Relaxed structures: Pnma BaCu2Se2(001) on P63/mmc CaIn2P2(10-12)

2 cells of BaCu2Se2(001) on 1 of CaIn2P2(10-12), with [010] along [1-210]; the film is strained by −1.3% and −3.4% in the plane and +2.0% along its normal. The learned potential PET-MAD placed the film on the substrate, for up to three pairs of terminations. DFT then relaxed up to 6 Å on each side of the interface, with the rest of the substrate held and the rest of the film rigid, and the same atoms of each slab alone.

The interface (20 Ba, 14 Ca, 40 Cu, 28 In, 28 P and 40 Se atoms), relaxed in r2SCAN+rVV10:
170
Lattice="4.0356 0 0 0 18.7719 0 0 0 64" pbc="T T F"
P 2.023 17.824 7.345
In 4.03 7.144 8.313
P 2.013 8.805 8.424
In 0 4.216 8.602
In 0.004 17.113 8.644
Ca 2.018 1.419 8.867
Ca 4.032 10.98 8.891
P 2.014 12.928 9.261
In 4.032 14.495 9.736
P 2.016 4.06 10.368
P 0.001 0.297 10.617
In 2.017 8.622 11.07
P 4.035 10.131 11.709
Ca 0 2.843 12.049
In 2.018 6.008 12.03
Ca 2.016 12.33 12.049
In 2.018 18.45 12.093
P 4.035 14.38 12.505
In 2.018 15.885 13.154
P 0 5.407 13.592
P 2.018 1.653 13.843
In 0 9.946 14.281
P 2.018 11.472 14.924
Ca 2.018 4.181 15.339
In 0 7.367 15.316
Ca 0 13.566 15.339
In 0 0.994 15.363
P 2.018 15.66 15.755
In 0 17.186 16.398
P 2.018 6.708 16.836
P 0 2.954 17.087
In 2.018 11.248 17.525
P 0 12.774 18.168
In 2.018 2.296 18.606
Ca 0 5.482 18.583
In 2.018 8.668 18.56
Ca 2.018 14.868 18.583
P 0 16.962 18.998
In 2.018 18.488 19.641
P 0 8.01 20.079
P 2.018 4.255 20.33
In 0 12.549 20.769
P 2.018 14.075 21.412
In 0 3.597 21.85
Ca 2.018 6.783 21.827
In 0 9.969 21.804
Ca 0 16.169 21.827
P 2.018 18.263 22.242
In 0 1.017 22.885
P 2.018 9.311 23.323
P 0 5.557 23.574
In 2.018 13.851 24.012
P 0.001 15.367 24.601
Ca 0.002 8.137 25.016
In 2.024 11.288 25.005
In 2.019 4.907 25.108
Ca 2.019 17.417 25.072
P 0 0.841 25.569
In 2.017 2.325 26.251
P 0.006 10.62 26.485
P 2.024 6.884 26.838
In 0.006 15.135 27.205
P 2.024 16.591 27.808
Ca 2.026 9.484 28.165
In 0.009 12.602 28.245
In 0.007 6.226 28.318
Ca 0.005 18.493 28.258
P 2.024 1.865 29.249
In 0.007 3.639 29.278
P 2.028 11.723 29.692
Cu 2.03 16.644 30.035
Cu 2.031 7.159 30.249
Se 0.013 8.457 30.158
Cu 0.055 1.419 30.736
Cu 0.011 11.262 30.668
Se 0.016 17.799 30.958
Cu 2.071 2.849 31.417
Se 2.036 5.297 31.654
Se 2.041 14.86 31.731
Cu 2.032 12.448 31.795
Cu 0.024 15.62 32.616
Cu 0.018 6.008 32.662
Se 0.023 2.349 33.055
Ba 2.036 9.124 33.11
Se 0.018 11.66 33.154
Ba 2.039 18.418 33.254
Ba 2.038 4.334 34.771
Se 0.021 7.037 34.83
Ba 2.038 13.798 34.76
Se 0.021 16.418 34.941
Cu 0.022 1.621 35.471
Cu 0.022 11.008 35.471
Cu 2.038 7.577 36.246
Cu 2.038 16.963 36.246
Se 2.039 0.643 36.3
Se 2.039 10.029 36.3
Se 0.019 3.627 37.139
Se 0.019 13.013 37.139
Cu 0.021 6.08 37.194
Cu 0.021 15.466 37.194
Cu 2.038 2.655 37.973
Cu 2.038 12.041 37.973
Se 2.039 6.681 38.573
Se 2.039 16.067 38.573
Ba 0.021 9.304 38.692
Ba 0.021 18.69 38.692
Ba 0.019 4.606 40.23
Ba 0.019 13.992 40.23
Se 2.036 1.988 40.346
Se 2.036 11.374 40.346
Cu 2.035 7.345 40.947
Cu 2.035 16.731 40.947
Cu 0.018 1.388 41.728
Cu 0.018 10.774 41.728
Se 0.018 8.322 41.782
Se 0.018 17.708 41.782
Se 2.038 5.338 42.619
Se 2.038 14.724 42.619
Cu 2.036 2.884 42.678
Cu 2.036 12.27 42.678
Cu 0.02 6.311 43.451
Cu 0.02 15.697 43.451
Se 0.017 2.283 44.055
Se 0.017 11.669 44.055
Ba 2.036 9.046 44.173
Ba 2.036 18.432 44.173
Ba 2.039 4.358 45.712
Ba 2.039 13.744 45.712
Se 0.02 6.975 45.831
Se 0.02 16.361 45.831
Cu 0.022 1.621 46.434
Cu 0.022 11.008 46.434
Cu 2.038 7.577 47.209
Cu 2.038 16.963 47.209
Se 2.039 0.643 47.263
Se 2.039 10.029 47.263
Se 0.019 3.627 48.102
Se 0.019 13.013 48.102
Cu 0.021 6.08 48.158
Cu 0.021 15.466 48.158
Cu 2.038 2.655 48.936
Cu 2.038 12.041 48.936
Se 2.039 6.681 49.536
Se 2.039 16.067 49.536
Ba 0.021 9.304 49.655
Ba 0.021 18.69 49.655
Ba 0.019 4.606 51.193
Ba 0.019 13.992 51.193
Se 2.036 1.988 51.309
Se 2.036 11.374 51.309
Cu 2.036 7.41 51.875
Cu 2.036 16.796 51.875
Cu 0.017 1.456 52.705
Cu 0.017 10.842 52.705
Se 0.018 8.367 52.752
Se 0.018 17.753 52.752
Se 2.04 5.322 53.5
Se 2.04 14.709 53.5
Cu 2.034 2.85 53.67
Cu 2.034 12.236 53.67
Cu 0.023 6.395 54.358
Cu 0.023 15.781 54.358
Se 0.018 2.268 55.094
Se 0.018 11.654 55.094
Ba 2.033 9.005 55.183
Ba 2.033 18.39 55.183
Ba 2.038 4.59 56.449
Ba 2.038 13.976 56.449
Se 0.018 6.974 56.705
Se 0.018 16.36 56.705

The strained slab of Pnma BaCu2Se2(001) alone (20 Ba, 40 Cu and 40 Se atoms), relaxed in r2SCAN+rVV10:
100
Lattice="4.0356 0 0 0 18.7719 0 0 0 40.32" pbc="T T F"
Se 0.048 18.122 6.786
Cu 2.066 16.997 7.194
Se 3.751 8.54 7.471
Cu 1.667 7.297 7.705
Cu 0.029 1.159 8.123
Cu 0.045 15.914 8.071
Cu 3.936 10.664 8.226
Se 2.17 5.181 8.607
Se 2.062 14.845 8.584
Cu 2.055 12.467 8.931
Cu 1.983 2.816 8.953
Cu 0.142 6.121 9.414
Se 4.016 2.195 10.152
Se 0.045 11.853 10.173
Ba 2.033 18.172 10.168
Ba 1.989 9.031 10.26
Ba 2.046 4.415 11.784
Ba 2.047 13.903 11.806
Se 0.023 6.98 11.858
Se 0.025 16.399 11.963
Cu 0.028 1.626 12.496
Cu 0.028 11.012 12.496
Se 2.044 0.647 13.324
Cu 2.044 7.581 13.271
Se 2.044 10.033 13.324
Cu 2.044 16.967 13.271
Se 0.024 3.631 14.164
Cu 0.026 6.084 14.219
Se 0.024 13.017 14.164
Cu 0.026 15.47 14.219
Cu 2.043 2.659 14.998
Cu 2.043 12.045 14.998
Se 2.045 6.685 15.597
Se 2.045 16.071 15.597
Ba 0.026 9.308 15.716
Ba 0.026 18.694 15.716
Ba 0.024 4.61 17.254
Ba 0.024 13.996 17.254
Se 2.042 1.992 17.371
Se 2.042 11.378 17.371
Cu 2.041 7.349 17.971
Cu 2.041 16.735 17.971
Cu 0.024 1.393 18.753
Se 0.024 8.326 18.807
Cu 0.024 10.778 18.753
Se 0.024 17.712 18.807
Se 2.044 5.342 19.643
Se 2.044 14.728 19.643
Cu 2.041 2.888 19.703
Cu 2.041 12.274 19.703
Cu 0.025 6.315 20.476
Cu 0.025 15.701 20.476
Se 0.023 2.287 21.08
Se 0.023 11.673 21.08
Ba 2.042 9.05 21.198
Ba 2.042 18.436 21.198
Ba 2.044 4.362 22.736
Ba 2.044 13.748 22.736
Se 0.025 6.979 22.856
Se 0.025 16.365 22.856
Cu 0.028 1.626 23.459
Cu 0.028 11.012 23.459
Cu 2.044 7.581 24.234
Cu 2.044 16.967 24.234
Se 2.044 0.647 24.288
Se 2.044 10.033 24.288
Se 0.024 3.631 25.127
Se 0.024 13.017 25.127
Cu 0.026 6.084 25.183
Cu 0.026 15.47 25.183
Cu 2.043 2.659 25.961
Cu 2.043 12.045 25.961
Se 2.045 6.685 26.561
Se 2.045 16.071 26.561
Ba 0.026 9.308 26.68
Ba 0.026 18.694 26.68
Ba 0.024 4.61 28.218
Ba 0.024 13.996 28.218
Se 2.042 1.992 28.334
Se 2.042 11.378 28.334
Cu 2.041 7.414 28.899
Cu 2.041 16.8 28.899
Cu 0.023 1.46 29.729
Cu 0.023 10.846 29.729
Se 0.023 8.371 29.777
Se 0.023 17.757 29.777
Se 2.046 5.327 30.525
Se 2.046 14.713 30.525
Cu 2.04 2.855 30.695
Cu 2.04 12.241 30.695
Cu 0.028 6.399 31.383
Cu 0.028 15.785 31.383
Se 0.024 2.272 32.119
Se 0.024 11.658 32.119
Ba 2.039 9.009 32.208
Ba 2.039 18.395 32.208
Ba 2.044 4.594 33.474
Ba 2.044 13.98 33.474
Se 0.023 6.978 33.73
Se 0.023 16.364 33.73

The interface (20 Ba, 14 Ca, 40 Cu, 28 In, 28 P and 40 Se atoms), relaxed in r2SCAN+rVV10:
170
Lattice="4.0356 0 0 0 18.7719 0 0 0 64" pbc="T T F"
P 0.005 2.647 7.032
In 4.031 7.248 8.303
P 2.013 8.862 8.437
In 0 4.469 8.701
Ca 2.023 1.635 8.78
Ca 4.029 10.947 8.922
In 0.078 17.131 8.954
P 2.01 12.934 9.259
In 4.025 14.388 9.86
P 2.019 4.11 10.379
P 0.002 0.347 10.627
In 2.016 8.629 11.096
P 4.033 10.149 11.726
Ca 0.002 2.883 12.084
In 2.017 6.033 12.08
Ca 2.014 12.28 12.098
In 2.02 18.455 12.138
P 4.034 14.369 12.534
In 2.018 15.885 13.182
P 0 5.407 13.62
P 2.018 1.653 13.871
In 0 9.946 14.309
P 2.018 11.472 14.952
In 0 7.367 15.344
In 0 0.994 15.39
Ca 2.018 4.181 15.367
Ca 0 13.566 15.367
P 2.018 15.66 15.782
In 0 17.186 16.425
P 2.018 6.708 16.863
P 0 2.954 17.114
In 2.018 11.248 17.553
P 0 12.774 18.196
In 2.018 2.296 18.634
Ca 0 5.482 18.611
In 2.018 8.668 18.588
Ca 2.018 14.868 18.611
P 0 16.962 19.026
In 2.018 18.488 19.669
P 0 8.01 20.107
P 2.018 4.255 20.358
In 0 12.549 20.796
P 2.018 14.075 21.439
In 0 9.969 21.831
In 0 3.597 21.877
Ca 2.018 6.783 21.854
Ca 0 16.169 21.854
P 2.018 18.263 22.269
In 0 1.017 22.913
P 2.018 9.311 23.351
P 0 5.557 23.602
In 2.018 13.851 24.04
P 0.025 15.347 24.787
In 2.011 4.902 25.065
Ca 4.009 8.113 25.071
In 1.988 11.264 25.105
Ca 2.079 17.42 25.168
P 0.096 0.74 25.49
In 2.139 2.306 25.977
P 4.01 10.599 26.638
P 1.974 6.878 26.74
In 0.175 15.191 27.475
In 3.987 6.186 28.202
P 2.171 16.639 28.223
In 3.53 12.578 28.291
Ca 0.146 0.042 28.38
Ca 1.865 9.31 28.449
P 2.163 2.139 28.538
In 0.169 3.631 29.07
P 3.693 7.834 30.084
Cu 1.802 17.081 30.387
Cu 2.905 1.772 30.711
Cu 3.22 11.644 30.656
Cu 1.665 7.844 31.078
Se 1.248 10.503 31.099
Se 0.97 0.406 31.19
Se 3.624 3.914 31.854
Cu 3.618 6.447 31.899
Se 3.676 13.602 31.891
Cu 3.384 15.924 32.183
Cu 1.653 12.534 32.608
Cu 1.603 3.041 32.723
Se 1.401 16.38 33.43
Se 1.487 6.931 33.461
Ba 3.458 9.551 33.526
Ba 3.26 0.207 33.652
Ba 3.491 4.923 35.042
Se 1.482 11.682 35.123
Ba 3.486 14.264 35.064
Se 1.434 2.333 35.159
Cu 1.462 7.649 35.786
Cu 1.462 17.035 35.786
Cu 3.478 1.694 36.561
Se 3.478 8.628 36.614
Cu 3.478 11.079 36.561
Se 3.478 18.014 36.614
Cu 1.46 3.191 37.509
Se 1.458 5.644 37.454
Cu 1.46 12.577 37.509
Se 1.458 15.03 37.454
Cu 3.477 6.616 38.288
Cu 3.477 16.002 38.288
Se 3.479 2.59 38.888
Se 3.479 11.975 38.888
Ba 1.46 9.353 39.007
Ba 1.46 18.738 39.007
Ba 1.458 4.664 40.544
Ba 1.458 14.05 40.544
Se 3.476 7.282 40.661
Se 3.476 16.668 40.661
Cu 3.474 1.925 41.261
Cu 3.474 11.311 41.261
Cu 1.457 7.882 42.042
Cu 1.457 17.268 42.042
Se 1.457 0.949 42.097
Se 1.457 10.335 42.097
Se 3.478 3.932 42.934
Se 3.478 13.318 42.934
Cu 3.475 6.386 42.993
Cu 3.475 15.772 42.993
Cu 1.459 2.96 43.766
Cu 1.459 12.346 43.766
Se 1.457 6.988 44.37
Se 1.457 16.373 44.37
Ba 3.476 0.225 44.488
Ba 3.476 9.611 44.488
Ba 3.478 4.912 46.026
Ba 3.478 14.298 46.026
Se 1.459 2.295 46.146
Se 1.459 11.681 46.146
Cu 1.462 7.649 46.749
Cu 1.462 17.035 46.749
Cu 3.478 1.694 47.524
Cu 3.478 11.079 47.524
Se 3.478 8.628 47.578
Se 3.478 18.014 47.578
Se 1.458 5.644 48.417
Se 1.458 15.03 48.417
Cu 1.46 3.191 48.472
Cu 1.46 12.577 48.472
Cu 3.477 6.616 49.251
Cu 3.477 16.002 49.251
Se 3.479 2.59 49.851
Se 3.479 11.975 49.851
Ba 1.46 9.353 49.97
Ba 1.46 18.738 49.97
Ba 1.458 4.664 51.508
Ba 1.458 14.05 51.508
Se 3.476 7.282 51.624
Se 3.476 16.668 51.624
Cu 3.475 1.861 52.19
Cu 3.475 11.246 52.19
Cu 1.456 7.814 53.019
Cu 1.456 17.2 53.019
Se 1.457 0.904 53.067
Se 1.457 10.29 53.067
Se 3.48 3.948 53.815
Se 3.48 13.334 53.815
Cu 3.474 6.42 53.985
Cu 3.474 15.806 53.985
Cu 1.462 2.876 54.673
Cu 1.462 12.262 54.673
Se 1.458 7.002 55.409
Se 1.458 16.388 55.409
Ba 3.473 0.266 55.498
Ba 3.473 9.652 55.498
Ba 3.477 4.681 56.764
Ba 3.477 14.067 56.764
Se 1.457 2.297 57.02
Se 1.457 11.683 57.02

The interface (20 Ba, 14 Ca, 40 Cu, 28 In, 28 P and 40 Se atoms), relaxed in r2SCAN+rVV10:
170
Lattice="4.0356 0 0 0 18.7719 0 0 0 64" pbc="T T F"
P 2.023 17.824 7.028
In 4.03 7.144 7.995
P 2.013 8.805 8.107
In 0 4.216 8.284
In 0.004 17.113 8.326
Ca 2.018 1.419 8.549
Ca 4.032 10.98 8.573
P 2.014 12.928 8.944
In 4.032 14.495 9.419
P 2.016 4.06 10.051
P 0.001 0.297 10.3
In 2.017 8.622 10.752
P 4.035 10.131 11.391
Ca 0 2.843 11.732
In 2.018 6.008 11.713
Ca 2.016 12.33 11.732
In 2.018 18.45 11.775
P 4.035 14.38 12.188
In 2.018 15.885 12.837
P 0 5.407 13.275
P 2.018 1.653 13.526
In 0 9.946 13.964
P 2.018 11.472 14.607
In 0 0.994 15.045
Ca 2.018 4.181 15.022
In 0 7.367 14.999
Ca 0 13.566 15.022
P 2.018 15.66 15.437
In 0 17.186 16.08
P 2.018 6.708 16.518
P 0 2.954 16.77
In 2.018 11.248 17.208
P 0 12.774 17.851
In 2.018 8.668 18.243
In 2.018 2.296 18.289
Ca 0 5.482 18.266
Ca 2.018 14.868 18.266
P 0 16.962 18.681
In 2.018 18.488 19.324
P 0 8.01 19.762
P 2.018 4.255 20.013
In 0 12.549 20.451
P 2.018 14.075 21.094
In 0 3.597 21.532
Ca 2.018 6.783 21.509
In 0 9.969 21.486
Ca 0 16.169 21.509
P 2.018 18.263 21.924
In 0 1.017 22.567
P 2.018 9.311 23.006
P 0 5.557 23.257
In 2.018 13.851 23.695
P 0 15.309 24.363
Ca 0 8.16 24.682
In 2.018 11.29 24.736
In 2.018 4.871 24.753
Ca 2.017 17.341 24.803
P 4.035 0.808 25.171
In 2.017 2.296 25.829
P 0.001 10.605 26.23
P 2.018 6.919 26.462
In 4.035 15.104 27.07
P 2.017 16.607 27.601
In 0 6.433 27.948
Ca 2.018 9.461 27.906
Ca 4.034 18.565 27.892
In 0.001 12.478 28.15
P 2.016 2.144 28.536
In 4.033 3.701 28.596
P 2.019 11.677 29.591
Se 0.002 8.273 30.034
Cu 0.003 5.78 30.468
Se 0.004 18.174 30.619
Cu 2.021 9.691 30.801
Cu 0.002 15.76 30.772
Cu 2.022 18.648 31.56
Se 2.021 5.199 31.704
Se 2.02 14.945 31.816
Ba 0.002 12.361 31.904
Ba 0.004 2.584 31.952
Ba 0.003 7.449 33.383
Se 2.02 10.04 33.439
Ba 0.003 16.905 33.61
Se 2.021 0.822 33.743
Cu 2.021 4.737 34.094
Cu 2.021 14.167 34.133
Cu 0.002 10.636 34.889
Cu 0.003 1.367 35.049
Se 0.003 3.811 34.993
Se 0.003 13.133 35.015
Se 2.02 6.762 35.867
Cu 2.022 9.215 35.923
Se 2.02 16.148 35.867
Cu 2.022 18.601 35.923
Cu 0.003 5.79 36.701
Cu 0.003 15.176 36.701
Se 0.005 0.43 37.301
Se 0.005 9.816 37.301
Ba 2.022 3.053 37.42
Ba 2.022 12.439 37.42
Ba 2.02 7.741 38.958
Ba 2.02 17.127 38.958
Se 0.002 5.123 39.074
Se 0.002 14.509 39.074
Cu 0.001 1.095 39.675
Cu 0.001 10.48 39.675
Se 2.019 2.071 40.511
Cu 2.019 4.524 40.456
Se 2.019 11.457 40.511
Cu 2.019 13.909 40.456
Se 0.004 8.473 41.347
Se 0.004 17.859 41.347
Cu 0.001 6.019 41.407
Cu 0.001 15.405 41.407
Cu 2.021 0.06 42.18
Cu 2.021 9.446 42.18
Se 2.019 5.418 42.783
Se 2.019 14.804 42.783
Ba 0.002 2.795 42.901
Ba 0.002 12.181 42.901
Ba 0.004 7.493 44.44
Ba 0.004 16.879 44.44
Se 2.021 0.724 44.559
Se 2.021 10.11 44.559
Cu 2.024 4.757 45.163
Cu 2.024 14.143 45.163
Cu 0.004 1.326 45.937
Cu 0.004 10.712 45.937
Se 0.004 3.778 45.991
Se 0.004 13.164 45.991
Se 2.02 6.762 46.831
Se 2.02 16.148 46.831
Cu 2.022 9.215 46.886
Cu 2.022 18.601 46.886
Cu 0.003 5.79 47.664
Cu 0.003 15.176 47.664
Se 0.005 0.43 48.264
Se 0.005 9.816 48.264
Ba 2.022 3.053 48.383
Ba 2.022 12.439 48.383
Ba 2.02 7.741 49.921
Ba 2.02 17.127 49.921
Se 0.002 5.123 50.038
Se 0.002 14.509 50.038
Cu 0.001 1.095 50.638
Cu 0.001 10.48 50.638
Cu 2.019 4.524 51.419
Cu 2.019 13.909 51.419
Se 2.019 2.071 51.474
Se 2.019 11.457 51.474
Cu 0.001 6.046 52.349
Se 0.004 8.499 52.347
Cu 0.001 15.432 52.349
Se 0.004 17.886 52.347
Cu 2.021 0.059 53.289
Cu 2.021 9.445 53.289
Ba 0.001 2.838 53.749
Se 2.019 5.467 53.696
Ba 0.001 12.224 53.749
Se 2.019 14.853 53.696
Ba 0.001 7.397 55.429
Ba 0.001 16.783 55.429
Se 2.022 0.61 55.675
Se 2.022 9.996 55.675
Cu 2.024 4.49 55.931
Cu 2.024 13.876 55.931
Cu 0.006 1.723 56.482
Cu 0.006 11.109 56.482
Se 0.007 4.071 56.998
Se 0.007 13.456 56.998

The strained slab of Pnma BaCu2Se2(001) alone (20 Ba, 40 Cu and 40 Se atoms), relaxed in r2SCAN+rVV10:
100
Lattice="4.0356 0 0 0 18.7719 0 0 0 40.32" pbc="T T F"
Se 0.005 8.741 6.833
Se 0.005 18.126 6.833
Cu 0.005 6.397 7.34
Cu 0.004 15.782 7.34
Cu 2.022 9.164 7.864
Cu 2.022 18.549 7.864
Se 2.022 5.275 8.134
Se 2.022 14.661 8.135
Ba 0.004 2.664 8.381
Ba 0.004 12.051 8.381
Se 2.021 0.75 10.137
Ba 0.003 7.509 10.053
Se 2.021 10.136 10.137
Ba 0.003 16.895 10.053
Cu 2.021 4.691 10.496
Cu 2.021 14.078 10.497
Cu 0.003 1.328 11.485
Se 0.003 3.789 11.455
Cu 0.003 10.714 11.485
Se 0.003 13.175 11.455
Se 2.019 6.75 12.357
Cu 2.022 9.203 12.413
Se 2.019 16.136 12.357
Cu 2.022 18.589 12.413
Cu 0.003 5.778 13.191
Cu 0.003 15.164 13.191
Se 0.004 0.419 13.791
Se 0.004 9.805 13.791
Ba 2.021 3.041 13.91
Ba 2.021 12.427 13.91
Ba 2.019 7.73 15.448
Ba 2.019 17.116 15.448
Se 0.001 5.112 15.564
Se 0.001 14.498 15.564
Cu 0 1.083 16.165
Cu 0 10.469 16.165
Cu 2.019 4.512 16.946
Cu 2.019 13.898 16.946
Se 2.019 2.059 17.001
Se 2.019 11.445 17.001
Se 0.004 8.462 17.837
Se 0.004 17.848 17.837
Cu 0.001 6.008 17.897
Cu 0.001 15.393 17.897
Cu 2.021 0.048 18.67
Cu 2.021 9.434 18.67
Se 2.018 5.406 19.274
Se 2.018 14.792 19.274
Ba 0.001 2.784 19.392
Ba 0.001 12.169 19.392
Ba 0.004 7.481 20.93
Ba 0.004 16.867 20.93
Se 2.02 0.713 21.05
Se 2.02 10.099 21.05
Cu 2.023 4.745 21.653
Cu 2.023 14.131 21.653
Cu 0.004 1.315 22.427
Cu 0.004 10.7 22.427
Se 0.004 3.766 22.481
Se 0.004 13.152 22.481
Se 2.019 6.75 23.321
Se 2.019 16.136 23.321
Cu 2.022 9.203 23.376
Cu 2.022 18.589 23.376
Cu 0.003 5.778 24.155
Cu 0.003 15.164 24.155
Se 0.004 0.419 24.755
Se 0.004 9.805 24.755
Ba 2.021 3.041 24.873
Ba 2.021 12.427 24.873
Ba 2.019 7.73 26.411
Ba 2.019 17.116 26.411
Se 0.001 5.112 26.528
Se 0.001 14.498 26.528
Cu 0 1.083 27.128
Cu 0 10.469 27.128
Cu 2.019 4.512 27.909
Cu 2.019 13.898 27.909
Se 2.019 2.059 27.964
Se 2.019 11.445 27.964
Cu 0 6.034 28.839
Se 0.003 8.488 28.837
Cu 0 15.42 28.839
Se 0.003 17.874 28.837
Cu 2.021 0.048 29.779
Cu 2.021 9.433 29.779
Ba 0.001 2.826 30.239
Se 2.019 5.455 30.187
Ba 0.001 12.212 30.239
Se 2.019 14.841 30.187
Ba 0 7.386 31.919
Ba 0 16.771 31.919
Se 2.021 0.598 32.165
Se 2.021 9.984 32.165
Cu 2.024 4.479 32.421
Cu 2.024 13.865 32.421
Cu 0.005 1.711 32.972
Cu 0.005 11.097 32.972
Se 0.006 4.059 33.489
Se 0.006 13.445 33.489
